Relaxed structures: R-3c AlF3(0001) on P63/mmc WSe2(0001)

4 cells of AlF3(0001) on 9 of WSe2(0001), with [11-20] along [11-20]; the film is strained by +3.2% and +3.2% in the plane and −1.8% along its normal. The learned potential PET-MAD placed the film on the substrate, for up to three pairs of terminations. DFT then relaxed up to 6 Å on each side of the interface, with the rest of the substrate held and the rest of the film rigid, and the same atoms of each slab alone.

The interface (36 Al, 108 F, 72 Se and 36 W atoms), relaxed in r2SCAN+rVV10:
252
Lattice="9.8979 0 0 -4.949 8.5719 0 0 0 60.48" pbc="T T F"
Se 1.656 0.946 7.734
Se 4.955 0.946 7.734
Se 8.255 0.946 7.734
Se 0.006 3.803 7.734
Se 3.306 3.803 7.734
Se 6.605 3.803 7.734
Se -1.643 6.66 7.734
Se 1.656 6.66 7.734
Se 4.955 6.66 7.734
W 0.004 1.898 9.397
W 3.303 1.898 9.397
W 6.602 1.898 9.397
W -1.646 4.755 9.397
W 1.653 4.755 9.397
W 4.953 4.755 9.397
W -3.296 7.613 9.397
W 0.004 7.613 9.397
W 3.303 7.613 9.397
Se 1.654 0.945 11.058
Se 4.953 0.945 11.058
Se 8.252 0.945 11.058
Se 0.004 3.802 11.058
Se 3.303 3.802 11.058
Se 6.603 3.802 11.058
Se -1.646 6.66 11.058
Se 1.653 6.66 11.058
Se 4.953 6.66 11.058
Se 0 1.905 14.374
Se 3.299 1.905 14.374
Se 6.599 1.905 14.374
Se -1.65 4.762 14.374
Se 1.65 4.762 14.374
Se 4.949 4.762 14.374
Se -3.299 7.619 14.374
Se 0 7.619 14.374
Se 3.299 7.619 14.374
W 1.65 0.952 16.04
W 4.949 0.952 16.04
W 8.248 0.952 16.04
W 0 3.81 16.04
W 3.299 3.81 16.04
W 6.599 3.81 16.04
W -1.65 6.667 16.04
W 1.65 6.667 16.04
W 4.949 6.667 16.04
Se 0 1.905 17.706
Se 3.299 1.905 17.706
Se 6.599 1.905 17.706
Se -1.65 4.762 17.706
Se 1.65 4.762 17.706
Se 4.949 4.762 17.706
Se -3.299 7.619 17.706
Se 0 7.619 17.706
Se 3.299 7.619 17.706
Se 1.65 0.952 20.915
Se 4.949 0.952 20.915
Se 8.248 0.952 20.915
Se 0 3.81 20.915
Se 3.299 3.81 20.915
Se 6.599 3.81 20.915
Se -1.65 6.667 20.915
Se 1.65 6.667 20.915
Se 4.949 6.667 20.915
W 0 1.905 22.582
W 3.299 1.905 22.582
W 6.599 1.905 22.582
W -1.65 4.762 22.582
W 1.65 4.762 22.582
W 4.949 4.762 22.582
W -3.299 7.619 22.582
W 0 7.619 22.582
W 3.299 7.619 22.582
Se 1.65 0.952 24.248
Se 4.949 0.952 24.248
Se 8.248 0.952 24.248
Se 0 3.81 24.248
Se 3.299 3.81 24.248
Se 6.599 3.81 24.248
Se -1.65 6.667 24.248
Se 1.65 6.667 24.248
Se 4.949 6.667 24.248
Se 3.273 0.012 27.526
Se 6.581 0.015 27.532
Se 9.873 0.01 27.535
Se 1.623 2.86 27.534
Se 4.925 2.865 27.54
Se 8.222 2.859 27.54
Se -0.026 5.718 27.52
Se 3.276 5.724 27.534
Se 6.571 5.718 27.53
W -0.024 1.911 29.204
W 3.274 1.913 29.2
W 6.572 1.913 29.207
W -1.674 4.77 29.192
W 1.621 4.771 29.19
W 4.923 4.77 29.202
W -3.322 7.625 29.19
W -0.022 7.625 29.18
W 3.275 7.629 29.199
Se -0.027 5.73 30.848
Se -1.664 8.567 30.847
Se 6.566 0 30.86
Se 9.881 0.001 30.865
Se 1.624 2.873 30.86
Se 4.919 2.867 30.872
Se 8.224 2.871 30.87
Se 3.262 5.723 30.857
Se 6.582 5.723 30.855
F 2.393 1.234 33.494
F 4.932 5.414 33.501
F 8.181 0.72 33.664
F 0.772 4.697 33.761
F 5.685 1.62 34.142
F -1.639 5.85 34.088
Al 7.145 1.2 34.848
Al -0.222 5.413 34.867
Al 2.451 1.196 35.098
Al 4.947 5.454 35.106
F 1.338 0.113 35.853
F 3.882 0.759 35.936
F 2.015 2.663 35.892
F 7.076 2.654 35.893
F 3.83 4.389 35.876
F -0.335 6.914 35.879
F 4.495 6.935 35.864
F 6.421 0.024 35.987
F 8.765 0.862 36.043
F -0.983 4.304 36.039
F 6.388 5.074 35.952
F 1.373 5.186 36.065
Al 7.446 3.985 36.99
Al 2.377 4.094 36.975
Al 0.018 8.261 36.966
Al 4.844 8.377 36.957
F -3.941 7.271 37.938
F 0.412 1.167 38.01
F 5.298 1.153 37.982
F 3.473 2.983 37.958
F 1.002 3.645 38.027
F 5.959 3.632 37.976
F -2.121 5.438 38.003
F 2.9 5.448 38.028
F 1.003 7.222 38.041
F -1.459 7.907 37.968
F 3.481 7.919 38.019
F -1.485 2.927 38.056
Al -0.031 2.582 39.042
Al 4.908 2.587 39.012
Al -2.516 6.878 39.012
Al 2.445 6.869 39.042
F 3.887 1.509 40.053
F 8.836 1.509 40.053
F 1.412 2.23 40.051
F 6.361 2.23 40.051
F -0.445 4.012 40.058
F 4.504 4.012 40.058
F 1.413 5.795 40.053
F 6.362 5.795 40.053
F -1.063 6.516 40.051
F 3.886 6.516 40.051
F -2.919 8.298 40.058
F 2.03 8.298 40.058
Al 2.442 1.156 41.082
Al 7.391 1.156 41.082
Al -0.033 5.442 41.082
Al 4.916 5.442 41.082
F 3.48 0.076 42.088
F 8.429 0.076 42.088
F 0.999 0.801 42.097
F 5.948 0.801 42.097
F 2.847 2.588 42.1
F 7.796 2.588 42.1
F 1.005 4.362 42.088
F 5.954 4.362 42.088
F -1.475 5.087 42.097
F 3.474 5.087 42.097
F 0.373 6.874 42.1
F 5.322 6.874 42.1
Al 2.443 4.016 43.114
Al 7.392 4.016 43.114
Al -0.031 8.302 43.114
Al 4.918 8.302 43.114
F -0.445 1.155 44.145
F 4.504 1.155 44.145
F 1.413 2.938 44.14
F 6.362 2.938 44.14
F -1.063 3.659 44.138
F 3.886 3.659 44.138
F -2.919 5.441 44.145
F 2.03 5.441 44.145
F -1.062 7.224 44.14
F 3.887 7.224 44.14
F -3.537 7.945 44.138
F 1.412 7.945 44.138
Al -0.033 2.584 45.169
Al 4.916 2.584 45.169
Al -2.507 6.87 45.169
Al 2.442 6.87 45.169
F 1.005 1.505 46.175
F 5.954 1.505 46.175
F 3.474 2.229 46.184
F 8.423 2.229 46.184
F 0.373 4.017 46.186
F 5.322 4.017 46.186
F -1.469 5.791 46.175
F 3.48 5.791 46.175
F 0.999 6.515 46.184
F 5.948 6.515 46.184
F -2.101 8.303 46.186
F 2.847 8.303 46.186
Al 2.437 1.165 47.196
Al 7.398 1.151 47.221
Al -0.026 5.437 47.221
Al 4.911 5.45 47.196
F 1.401 0.118 48.228
F 6.346 0.096 48.248
F 3.879 0.811 48.2
F 2.002 2.584 48.229
F 6.98 2.58 48.247
F -1.078 4.382 48.248
F 3.875 4.404 48.228
F 6.353 5.098 48.2
F -0.443 6.866 48.247
F 4.476 6.87 48.229
F 8.824 0.77 48.306
F 1.4 5.056 48.306
Al 7.337 4.037 49.244
Al -0.086 8.322 49.244
Al 2.508 3.948 49.288
Al 4.983 8.234 49.288
F 3.548 2.916 50.23
F -3.876 7.202 50.23
F 5.252 1.105 50.304
F -1.485 2.97 50.273
F 5.903 3.726 50.274
F -2.172 5.391 50.304
F 0.99 7.256 50.273
F -1.52 8.012 50.274
F 0.373 1.094 50.401
F 1.064 3.633 50.392
F 2.848 5.38 50.401
F 3.539 7.919 50.392
Al -0.07 2.58 51.163
Al 2.404 6.866 51.163
Al 5.192 2.513 51.394
Al -2.231 6.799 51.394
F 6.66 2.095 52.092
F -0.764 6.381 52.092
F 4.139 2.789 52.629
F -3.284 7.075 52.629
F -0.083 2.634 52.778
F 2.392 6.92 52.778

The strained slab of R-3c AlF3(0001) alone (36 Al and 108 F atoms), relaxed in r2SCAN+rVV10:
144
Lattice="9.8979 0 0 -4.949 8.5719 0 0 0 33.6" pbc="T T F"
F 4.948 5.465 7.148
F 2.429 1.111 7.153
F 8.083 0.789 7.311
F 0.736 5.25 7.315
F 5.604 1.661 7.881
F -1.812 5.884 7.87
Al 7.083 1.21 8.54
Al -0.319 5.514 8.544
Al 2.46 1.169 8.76
Al 4.933 5.461 8.756
F 1.329 0.119 9.532
F 2.018 2.651 9.525
F 3.79 4.411 9.514
F 4.494 6.934 9.541
F 7.056 2.642 9.605
F 6.335 5.047 9.649
F -0.391 6.931 9.623
F 6.389 0.014 9.673
F 3.862 0.766 9.655
F 8.746 0.844 9.695
F -1.015 4.305 9.671
F 1.311 5.129 9.706
Al 2.355 4.09 10.628
Al 4.83 8.378 10.63
Al 7.433 3.995 10.671
Al -0.001 8.28 10.684
F 3.472 2.996 11.614
F -3.956 7.271 11.615
F 0.39 1.166 11.69
F 5.298 1.165 11.682
F -1.486 2.944 11.733
F 0.999 3.625 11.699
F 5.956 3.647 11.675
F 2.863 5.448 11.689
F -2.123 5.459 11.666
F 0.982 7.222 11.733
F -1.476 7.939 11.684
F 3.469 7.914 11.696
Al -0.043 2.583 12.723
Al 4.894 2.6 12.695
Al -2.533 6.884 12.695
Al 2.431 6.869 12.722
F 3.873 1.513 13.734
F 8.822 1.513 13.734
F 1.397 2.233 13.732
F 6.346 2.233 13.732
F -0.459 4.016 13.739
F 4.49 4.016 13.739
F 1.399 5.799 13.734
F 6.347 5.799 13.734
F -1.077 6.519 13.732
F 3.872 6.519 13.732
F -2.933 8.302 13.739
F 2.015 8.302 13.739
Al 2.427 1.159 14.763
Al 7.376 1.159 14.763
Al -0.047 5.445 14.763
Al 4.902 5.445 14.763
F 3.465 0.08 15.769
F 8.414 0.08 15.769
F 0.985 0.804 15.778
F 5.934 0.804 15.778
F 2.833 2.592 15.78
F 7.782 2.592 15.78
F 0.991 4.366 15.769
F 5.94 4.366 15.769
F -1.49 5.09 15.778
F 3.459 5.09 15.778
F 0.359 6.878 15.78
F 5.308 6.878 15.78
Al 2.429 4.02 16.795
Al 7.378 4.02 16.795
Al -0.046 8.306 16.795
Al 4.903 8.306 16.795
F -0.459 1.158 17.826
F 4.49 1.158 17.826
F 1.399 2.942 17.821
F 6.347 2.942 17.821
F -1.077 3.662 17.819
F 3.872 3.662 17.819
F -2.933 5.444 17.826
F 2.015 5.444 17.826
F -1.076 7.227 17.821
F 3.873 7.227 17.821
F -3.551 7.948 17.819
F 1.398 7.948 17.819
Al -0.047 2.588 18.849
Al 4.902 2.588 18.849
Al -2.522 6.874 18.849
Al 2.427 6.874 18.849
F 0.991 1.509 19.856
F 5.94 1.509 19.856
F 3.459 2.233 19.864
F 8.408 2.233 19.864
F 0.359 4.02 19.867
F 5.308 4.02 19.867
F -1.484 5.794 19.856
F 3.465 5.794 19.856
F 0.985 6.519 19.864
F 5.934 6.519 19.864
F -2.116 8.306 19.867
F 2.833 8.306 19.867
Al 2.422 1.168 20.877
Al 7.383 1.154 20.902
Al -0.04 5.44 20.902
Al 4.897 5.454 20.877
F 1.386 0.121 21.909
F 6.331 0.1 21.929
F 3.864 0.815 21.881
F 1.987 2.587 21.91
F 6.966 2.583 21.928
F -1.092 4.386 21.929
F 3.861 4.407 21.909
F 6.339 5.101 21.881
F -0.458 6.869 21.928
F 4.462 6.873 21.91
F 8.809 0.774 21.987
F 1.386 5.06 21.987
Al 7.323 4.04 22.925
Al -0.101 8.326 22.925
Al 2.494 3.952 22.968
Al 4.968 8.238 22.968
F 3.533 2.919 23.911
F -3.89 7.205 23.911
F 5.237 1.109 23.985
F -1.499 2.974 23.953
F 5.889 3.729 23.955
F -2.186 5.394 23.985
F 0.975 7.26 23.953
F -1.535 8.015 23.955
F 0.359 1.097 24.082
F 1.05 3.637 24.073
F 2.833 5.383 24.082
F 3.524 7.923 24.073
Al -0.085 2.583 24.844
Al 2.39 6.869 24.844
Al 5.178 2.517 25.075
Al -2.246 6.803 25.075
F 6.645 2.098 25.773
F -0.778 6.384 25.773
F 4.125 2.793 26.31
F -3.298 7.079 26.31
F -0.097 2.637 26.459
F 2.377 6.923 26.459

The interface (36 Al, 108 F, 72 Se and 36 W atoms), relaxed in r2SCAN+rVV10:
252
Lattice="9.8979 0 0 -4.949 8.5719 0 0 0 60.48" pbc="T T F"
Se 1.656 0.946 6.771
Se 4.955 0.946 6.771
Se 8.255 0.946 6.771
Se 0.006 3.803 6.771
Se 3.306 3.803 6.771
Se 6.605 3.803 6.771
Se -1.643 6.66 6.771
Se 1.656 6.66 6.771
Se 4.955 6.66 6.771
W 0.004 1.898 8.434
W 3.303 1.898 8.434
W 6.602 1.898 8.434
W -1.646 4.755 8.434
W 1.653 4.755 8.434
W 4.953 4.755 8.434
W -3.296 7.613 8.434
W 0.004 7.613 8.434
W 3.303 7.613 8.434
Se 1.654 0.945 10.095
Se 4.953 0.945 10.095
Se 8.252 0.945 10.095
Se 0.004 3.802 10.095
Se 3.303 3.802 10.095
Se 6.603 3.802 10.095
Se -1.646 6.66 10.095
Se 1.653 6.66 10.095
Se 4.953 6.66 10.095
Se 0 1.905 13.411
Se 3.299 1.905 13.411
Se 6.599 1.905 13.411
Se -1.65 4.762 13.411
Se 1.65 4.762 13.411
Se 4.949 4.762 13.411
Se -3.299 7.619 13.411
Se 0 7.619 13.411
Se 3.299 7.619 13.411
W 1.65 0.952 15.077
W 4.949 0.952 15.077
W 8.248 0.952 15.077
W 0 3.81 15.077
W 3.299 3.81 15.077
W 6.599 3.81 15.077
W -1.65 6.667 15.077
W 1.65 6.667 15.077
W 4.949 6.667 15.077
Se 0 1.905 16.743
Se 3.299 1.905 16.743
Se 6.599 1.905 16.743
Se -1.65 4.762 16.743
Se 1.65 4.762 16.743
Se 4.949 4.762 16.743
Se -3.299 7.619 16.743
Se 0 7.619 16.743
Se 3.299 7.619 16.743
Se 1.65 0.952 19.952
Se 4.949 0.952 19.952
Se 8.248 0.952 19.952
Se 0 3.81 19.952
Se 3.299 3.81 19.952
Se 6.599 3.81 19.952
Se -1.65 6.667 19.952
Se 1.65 6.667 19.952
Se 4.949 6.667 19.952
W 0 1.905 21.618
W 3.299 1.905 21.618
W 6.599 1.905 21.618
W -1.65 4.762 21.618
W 1.65 4.762 21.618
W 4.949 4.762 21.618
W -3.299 7.619 21.618
W 0 7.619 21.618
W 3.299 7.619 21.618
Se 1.65 0.952 23.285
Se 4.949 0.952 23.285
Se 8.248 0.952 23.285
Se 0 3.81 23.285
Se 3.299 3.81 23.285
Se 6.599 3.81 23.285
Se -1.65 6.667 23.285
Se 1.65 6.667 23.285
Se 4.949 6.667 23.285
Se -0.002 1.903 26.541
Se 3.294 1.904 26.543
Se 6.594 1.905 26.537
Se -1.65 4.76 26.532
Se 1.647 4.763 26.543
Se 4.94 4.761 26.536
Se -3.304 7.62 26.537
Se 0 7.621 26.539
Se 3.293 7.62 26.54
W 1.646 0.95 28.21
W 4.945 0.953 28.207
W 8.244 0.954 28.206
W -0.003 3.809 28.205
W 3.296 3.809 28.209
W 6.595 3.815 28.197
W -1.652 6.664 28.197
W 1.646 6.667 28.209
W 4.943 6.664 28.201
Se -0.006 1.906 29.872
Se 3.296 1.903 29.875
Se 6.595 1.919 29.86
Se -1.654 4.763 29.864
Se 1.645 4.761 29.874
Se 4.947 4.763 29.871
Se -3.301 7.608 29.86
Se -0.01 7.618 29.869
Se 3.298 7.62 29.872
F 1.496 0.61 32.532
F 6.43 0.402 32.551
Al 1.563 0.602 34.148
Al 6.499 0.571 34.156
F 1.613 5.401 34.538
F 6.419 5.319 34.556
F 3.111 0.819 34.839
F 8.05 0.85 34.82
F 0.546 1.715 34.929
F 5.497 1.728 34.89
F 3.501 3.339 34.938
F -3.857 7.722 34.932
F -1.41 3.377 34.962
F 1.055 7.75 35.017
Al -0.963 2.094 35.925
Al 3.991 2.083 35.917
Al -3.459 6.184 35.941
Al 1.505 6.196 35.96
F -2.293 7.221 36.791
F 2.663 7.231 36.813
F 4.41 0.533 36.911
F 9.354 0.541 36.914
F 0.073 6.543 36.915
F 5.024 6.567 36.902
F 2.542 2.233 37.013
F 7.479 2.248 36.999
F 0.085 3.027 37.038
F 5.037 3.028 37.019
F 1.935 4.805 36.994
F 6.89 4.825 37.014
Al -0.935 7.673 37.937
Al 4.02 7.682 37.94
Al 1.545 3.365 37.997
Al 6.488 3.371 37.995
F 2.935 0.12 38.946
F 7.897 0.125 38.959
F 1.126 1.956 39.048
F 6.075 1.952 39.039
F -1.963 3.734 39.005
F 2.991 3.73 39.005
F 0.519 4.44 39.038
F 5.466 4.447 39.034
F -1.335 6.239 38.977
F 3.629 6.242 38.972
F -4.447 8.033 38.96
F 0.503 8.022 38.961
Al 1.535 0.514 40.023
Al 6.484 0.514 40.023
Al -0.939 4.8 40.023
Al 4.01 4.8 40.023
F 0.086 0.867 41.05
F 5.035 0.867 41.05
F -0.527 3.371 41.048
F 4.422 3.371 41.048
F -2.388 5.153 41.05
F 2.561 5.153 41.05
F -3.002 7.657 41.048
F 1.947 7.657 41.048
F 2.562 1.584 41.054
F 7.511 1.584 41.054
F 0.088 5.87 41.054
F 5.037 5.87 41.054
Al -0.943 1.942 42.078
Al 4.006 1.942 42.078
Al -3.417 6.228 42.078
Al 1.532 6.228 42.078
F 3.59 0.504 43.084
F 8.539 0.504 43.084
F 0.501 2.307 43.096
F 5.45 2.307 43.096
F 2.978 3.014 43.093
F 7.927 3.014 43.093
F 1.116 4.79 43.084
F 6.065 4.79 43.084
F -1.974 6.593 43.096
F 2.975 6.593 43.096
F 0.503 7.3 43.093
F 5.452 7.3 43.093
Al 1.535 3.371 44.11
Al 6.484 3.371 44.11
Al -0.939 7.657 44.11
Al 4.01 7.657 44.11
F 0.088 0.156 45.141
F 5.037 0.156 45.141
F 1.947 1.943 45.134
F 6.896 1.943 45.134
F 0.086 3.724 45.136
F 5.035 3.724 45.136
F -2.387 4.442 45.141
F 2.562 4.442 45.141
F -0.527 6.229 45.134
F 4.422 6.229 45.134
F -2.388 8.011 45.136
F 2.561 8.011 45.136
Al 1.532 0.514 46.165
Al 6.481 0.514 46.165
Al -0.943 4.8 46.165
Al 4.006 4.8 46.165
F 2.991 0.869 47.182
F 7.94 0.869 47.182
F 0.53 1.592 47.215
F 5.479 1.592 47.215
F -1.33 3.358 47.204
F 3.619 3.358 47.204
F 0.491 5.174 47.182
F 5.44 5.174 47.182
F -1.996 5.834 47.213
F 2.953 5.834 47.213
F -3.837 7.657 47.166
F 1.112 7.657 47.166
Al -0.919 1.921 48.22
Al 4.03 1.921 48.22
Al -3.443 6.249 48.23
Al 1.506 6.249 48.23
F 2.562 2.253 49.227
F 7.511 2.253 49.227
F 0.057 6.607 49.23
F 5.006 6.607 49.23
F -2.434 7.375 49.199
F 2.515 7.375 49.199
F 4.418 0.511 49.272
F 9.367 0.511 49.272
F 0.068 3.061 49.284
F 5.017 3.061 49.284
F 1.846 4.825 49.294
F 6.795 4.825 49.294
Al 1.583 3.326 50.211
Al 6.532 3.326 50.211
Al -1.002 7.601 50.304
Al 3.947 7.601 50.304
F 3.034 0.364 51.329
F 7.983 0.364 51.329
F 0.887 1.963 51.27
F 5.836 1.963 51.27
F -4.464 7.985 51.344
F 0.485 7.985 51.344
F -1.522 6.425 51.365
F 3.427 6.425 51.365
F 2.535 3.748 51.501
F 7.484 3.748 51.501
Al 1.504 0.566 52.08
Al 6.453 0.566 52.08
F 1.455 0.635 53.707
F 6.404 0.635 53.707

The strained slab of R-3c AlF3(0001) alone (36 Al and 108 F atoms), relaxed in r2SCAN+rVV10:
144
Lattice="9.8979 0 0 -4.949 8.5719 0 0 0 34.56" pbc="T T F"
F 1.52 0.516 6.688
F 6.373 0.507 6.698
Al 1.555 0.586 8.304
Al 6.476 0.588 8.311
F 1.455 5.325 8.744
F 6.402 5.314 8.75
F 3.088 0.851 9.008
F 8.027 0.855 8.979
F 0.521 1.698 9.069
F 5.475 1.716 9.093
F -1.427 3.375 9.139
F -3.854 7.726 9.124
F 1.087 7.727 9.138
F 3.509 3.374 9.152
Al -0.978 2.087 10.094
Al 3.974 2.093 10.106
Al -3.469 6.184 10.132
Al 1.475 6.183 10.135
F -2.305 7.227 10.976
F 2.643 7.216 10.985
F 4.394 0.535 11.089
F 9.33 0.527 11.074
F 0.058 6.554 11.094
F 5.012 6.563 11.088
F 2.527 2.244 11.194
F 7.474 2.242 11.19
F 0.08 3.012 11.207
F 5.024 3.022 11.219
F 1.927 4.819 11.2
F 6.878 4.817 11.194
Al -0.948 7.678 12.12
Al 4.002 7.676 12.12
Al 1.528 3.367 12.183
Al 6.481 3.367 12.182
F 2.925 0.127 13.131
F 7.871 0.125 13.127
F -4.463 8.032 13.15
F 1.113 1.953 13.229
F 6.066 1.952 13.226
F -1.975 3.73 13.198
F 2.977 3.731 13.193
F 0.503 4.445 13.218
F 5.454 4.443 13.221
F -1.343 6.241 13.162
F 3.604 6.239 13.159
F 0.481 8.033 13.155
Al 1.523 0.515 14.208
Al 6.472 0.515 14.208
Al -0.951 4.801 14.208
Al 3.998 4.801 14.208
F 0.075 0.868 15.235
F 5.024 0.868 15.235
F 2.55 1.585 15.239
F 7.5 1.585 15.239
F -0.539 3.372 15.232
F 4.41 3.372 15.232
F -2.4 5.154 15.235
F 2.549 5.154 15.235
F 0.076 5.871 15.239
F 5.025 5.871 15.239
F -3.014 7.658 15.232
F 1.936 7.658 15.232
Al -0.954 1.943 16.263
Al 3.994 1.943 16.263
Al -3.429 6.229 16.263
Al 1.52 6.229 16.263
F 3.579 0.505 17.269
F 8.528 0.505 17.269
F 0.489 2.308 17.281
F 5.438 2.308 17.281
F 2.966 3.015 17.278
F 7.915 3.015 17.278
F 1.104 4.791 17.269
F 6.053 4.791 17.269
F -1.986 6.594 17.281
F 2.963 6.594 17.281
F 0.491 7.301 17.278
F 5.44 7.301 17.278
Al 1.523 3.372 18.295
Al 6.472 3.372 18.295
Al -0.951 7.658 18.295
Al 3.998 7.658 18.295
F 0.076 0.156 19.326
F 5.025 0.156 19.326
F 1.935 1.944 19.319
F 6.884 1.944 19.319
F 0.075 3.725 19.321
F 5.024 3.725 19.321
F -2.398 4.442 19.326
F 2.55 4.442 19.326
F -0.539 6.23 19.319
F 4.41 6.23 19.319
F -2.4 8.011 19.321
F 2.549 8.011 19.321
Al 1.52 0.515 20.35
Al 6.469 0.515 20.35
Al -0.954 4.801 20.35
Al 3.994 4.801 20.35
F 2.979 0.87 21.367
F 7.928 0.87 21.367
F 0.519 1.593 21.4
F 5.468 1.593 21.4
F -1.341 3.359 21.388
F 3.608 3.359 21.388
F 0.479 5.175 21.367
F 5.428 5.175 21.367
F -2.008 5.835 21.398
F 2.941 5.835 21.398
F -3.849 7.658 21.351
F 1.1 7.658 21.351
Al -0.931 1.922 22.405
Al 4.018 1.922 22.405
Al -3.455 6.25 22.415
Al 1.494 6.25 22.415
F 2.551 2.254 23.412
F 7.5 2.254 23.412
F 0.046 6.608 23.415
F 4.995 6.608 23.415
F -2.445 7.376 23.384
F 2.504 7.376 23.384
F 4.407 0.512 23.457
F 9.356 0.512 23.457
F 0.056 3.062 23.469
F 5.005 3.062 23.469
F 1.834 4.826 23.479
F 6.783 4.826 23.479
Al 1.571 3.327 24.396
Al 6.52 3.327 24.396
Al -1.013 7.602 24.489
Al 3.935 7.602 24.489
F 3.022 0.365 25.514
F 7.971 0.365 25.514
F 0.875 1.964 25.455
F 5.824 1.964 25.455
F -1.534 6.425 25.55
F 3.415 6.425 25.55
F -4.476 7.986 25.529
F 0.473 7.986 25.529
F 2.524 3.748 25.686
F 7.473 3.748 25.686
Al 1.492 0.567 26.264
Al 6.441 0.567 26.264
F 1.444 0.636 27.892
F 6.393 0.636 27.892
